Relaxed surfaces of Cu2SiTeS2 (Cmc21)

Miller indices refer to the conventional cell with roughly a = 11.2 Å, b = 6.7 Å, c = 6.4 Å. A slab's termination, or an adsorbate's site, needn't be the most stable one. Unless it was free, the lattice is the bulk crystal's, which may come from another functional.

A (100) slab (8 Cu, 8 S, 4 Si and 4 Te atoms), relaxed in r2SCAN:
24
Lattice="6.4257 0 0 0 6.6928 0 0 0 23.9348" pbc="T T F"
S 5.51 1.178 7.297
S 2.297 5.515 7.297
Cu 3.426 0.671 7.715
Cu 0.213 6.022 7.715
Si 5.976 2.001 9.178
Te 2.099 2.246 9.166
Te 5.312 4.446 9.166
Si 2.763 4.692 9.178
S 5.457 1.099 11.033
S 2.245 5.594 11.033
Cu 3.167 1.015 11.174
Cu 6.38 5.678 11.174
Cu 6.38 2.331 12.761
Cu 3.167 4.361 12.761
S 2.245 2.248 12.902
S 5.457 4.445 12.902
Te 5.312 1.1 14.769
Si 2.763 1.345 14.757
Si 5.976 5.348 14.757
Te 2.099 5.593 14.769
Cu 0.213 2.675 16.219
Cu 3.426 4.018 16.219
S 2.297 2.169 16.637
S 5.51 4.524 16.637

A (010) slab (16 Cu, 16 S, 8 Si and 8 Te atoms), relaxed in r2SCAN:
48
Lattice="6.4257 0 0 0 11.2107 0 0 0 25.6183" pbc="T T F"
Te 2.119 5.605 6.913
S 2.332 1.809 7.199
S 2.332 9.401 7.199
Cu 0.276 2.156 7.891
Cu 0.276 9.055 7.891
Si 6.407 5.605 8.009
Si 2.78 0 8.172
Te 5.379 0 8.298
S 5.34 3.827 8.325
S 5.34 7.384 8.325
Cu 3.004 3.654 8.392
Cu 3.004 7.556 8.392
Cu 6.396 3.587 10.386
Cu 6.396 7.624 10.386
S 2.26 3.756 10.574
S 2.26 7.455 10.574
Te 2.183 0 10.656
Si 6.051 0 10.765
Si 2.776 5.605 11.471
S 5.504 1.856 11.673
Te 5.332 5.605 11.683
S 5.504 9.355 11.673
Cu 3.213 2.053 11.822
Cu 3.213 9.158 11.822
Cu 0 2.053 13.796
Cu 0 9.158 13.796
S 2.291 1.856 13.945
Te 2.119 5.605 13.935
S 2.291 9.355 13.945
Si 5.989 5.605 14.148
Si 2.838 0 14.854
Te 5.396 0 14.963
S 5.472 3.756 15.044
S 5.472 7.455 15.044
Cu 3.184 3.587 15.232
Cu 3.184 7.624 15.232
Cu 6.217 3.654 17.226
Cu 6.217 7.556 17.226
Te 2.166 0 17.321
S 2.127 3.827 17.294
S 2.127 7.384 17.294
Si 5.993 0 17.447
Si 3.194 5.605 17.609
Cu 3.489 2.156 17.727
Cu 3.489 9.055 17.727
S 5.545 1.809 18.419
S 5.545 9.401 18.419
Te 5.332 5.605 18.705

A (310) slab (16 Cu, 16 S, 8 Si and 8 Te atoms), relaxed in r2SCAN:
48
Lattice="6.4257 0 0 0 11.4981 0 0 0 28.5898" pbc="T T F"
S 5.271 0.146 7.32
Cu 3.175 0.058 8.195
Te 2.058 2.315 8.164
S 2.29 9.475 8.317
Cu 0.256 10.311 8.393
Si 6.396 1.193 8.73
Te 5.326 9.128 10.357
Si 2.79 9.464 10.359
Cu 3.108 1.542 10.469
S 5.446 1.624 10.55
S 5.557 5.363 10.481
Cu 3.454 5.191 11.062
Cu 0.006 3.489 11.446
Te 2.128 7.284 11.531
S 2.267 11.139 11.545
Cu 6.377 11.223 11.533
S 2.272 3.414 11.663
Si 6.005 7.028 11.674
Cu 3.212 10.8 13.63
Si 2.804 3.527 13.723
S 5.495 7.155 13.741
S 5.501 10.969 13.7
Te 5.36 3.369 13.777
Cu 3.196 7.135 13.907
Cu 6.409 9.072 14.683
Te 2.147 1.34 14.812
S 2.282 9.052 14.848
Si 6.017 1.182 14.866
S 2.288 5.237 14.89
Cu 6.425 5.407 14.96
S 5.485 1.294 16.927
Si 2.792 9.179 16.916
S 5.48 5.067 17.044
Cu 3.219 1.219 17.143
Cu 3.164 4.983 17.057
Te 5.341 8.923 17.059
Cu 0.241 11.015 17.528
S 2.233 3.085 18.04
Cu 6.321 3.166 18.121
S 2.344 10.844 18.109
Si 6.003 6.742 18.23
Te 2.113 7.079 18.233
Si 3.183 3.516 19.86
Cu 3.469 5.896 20.197
S 5.503 6.732 20.272
Te 5.271 2.394 20.425
Cu 6.387 4.651 20.394
S 2.058 4.562 21.269

A (110) slab (8 Cu, 8 S, 4 Si and 4 Te atoms), relaxed in r2SCAN:
24
Lattice="6.4257 0 0 0 6.5283 0 0 0 23.8334" pbc="T T F"
Te 2.113 1.026 6.785
S 5.431 5.277 7.194
Si 6.396 0.475 7.776
Cu 3.304 5.586 7.805
Cu 0 3.996 8.844
S 5.445 1.899 8.996
Cu 3.125 1.791 9.067
S 2.269 4.022 9.052
Si 2.772 5.159 10.773
S 2.259 0.695 10.942
Cu 6.387 0.925 10.887
Te 5.327 5.066 10.957
Cu 3.174 1.506 12.946
S 5.471 1.736 12.892
Te 2.114 3.894 12.876
Si 5.985 3.801 13.061
S 2.232 0.533 14.838
Cu 6.338 0.64 14.766
S 5.482 4.937 14.782
Cu 3.213 4.964 14.99
Cu 0.091 3.373 16.029
Si 3.184 1.956 16.058
S 2.218 3.682 16.64
Te 5.326 1.405 17.048
